Relaxed point defects in As6S5 (P1)

Each is one defect in a periodic cell, named by the atoms that it adds and removes. Nearby atoms may have rearranged, and its site needn't be the most stable one. Unless it was free, the lattice is the bulk crystal's, which may come from another functional.

One As vacancy (As35S30, net moment 1 μB), relaxed in r2SCAN+rVV10:
65
Lattice="-8.1514 -0.1329 -8.8941 -6.4577 -9.5107 -17.7511 6.0357 -9.4227 17.865" pbc="T T T"
As -12.368 -8.548 -20.957
S -10.993 -9.966 -19.881
As -9.591 -8.549 -18.85
As -11.288 -6.673 -18.216
S -9.76 -11.489 -16.307
S -6.857 -8.954 -15.685
S -9.05 -6.625 -14.817
As -7.253 -7.631 -13.924
As -7.517 -11.35 -12.722
As -9.269 -13.214 -12.17
As -9.057 -3.927 -12.191
S -5.686 -12.363 -11.905
S -7.508 -5.289 -11.314
S -7.915 -14.72 -11.201
S -7.833 -10.039 -10.933
As -6.117 -3.813 -10.331
S -4.988 -7.473 -10.185
As -6.481 -13.388 -10.09
As -7.874 -2.119 -9.478
As -8.178 -11.557 -9.319
As -3.43 -12.24 -8.377
As -5.125 -10.357 -7.767
S -6.836 -16.055 -7.392
S -6.933 -4.486 -7.431
As -6.61 -6.716 -7.172
S -3.877 -13.664 -6.707
S -3.75 -8.983 -6.638
S -3.511 -4.005 -6.583
S -6.016 -11.277 -5.939
S -5.697 -1.641 -5.714
As -2.45 -10.454 -5.549
As -4.241 -12.271 -4.992
As -3.824 -2.561 -4.903
As -4.34 -6.709 -3.914
As -4.592 -16.143 -3.774
As -6.066 -8.562 -3.295
S -2.492 -7.659 -3.071
S -2.76 -17.079 -2.873
S -4.681 -10.024 -2.295
S -4.654 -5.341 -2.17
S -4.908 -14.71 -2.081
S -1.892 -12.269 -1.349
S -1.59 -2.989 -1.327
As -3.27 -8.641 -1.215
As -4.98 -6.799 -0.495
As -0.462 -16.907 0.529
As -0.442 -7.441 0.524
As -2.238 -15.16 1.14
As -2.129 -5.717 1.242
S -3.545 -11.212 1.401
S -0.758 -9.02 2.085
As -0.834 -13.573 2.329
As -0.687 -4.331 2.687
S -3.01 -6.703 3.049
As 0.519 -15.226 3.485
As -1.322 -7.89 3.945
As 0.445 -6.149 3.899
As -1.453 -11.385 4.95
S 0.51 -12.217 5.628
S -1.727 -10.042 6.736
S 1.313 -7.57 7.513
As 2.747 -12.062 9.524
As 1.025 -10.218 10.2
S 2.442 -8.757 11.139
As 3.881 -10.123 12.181
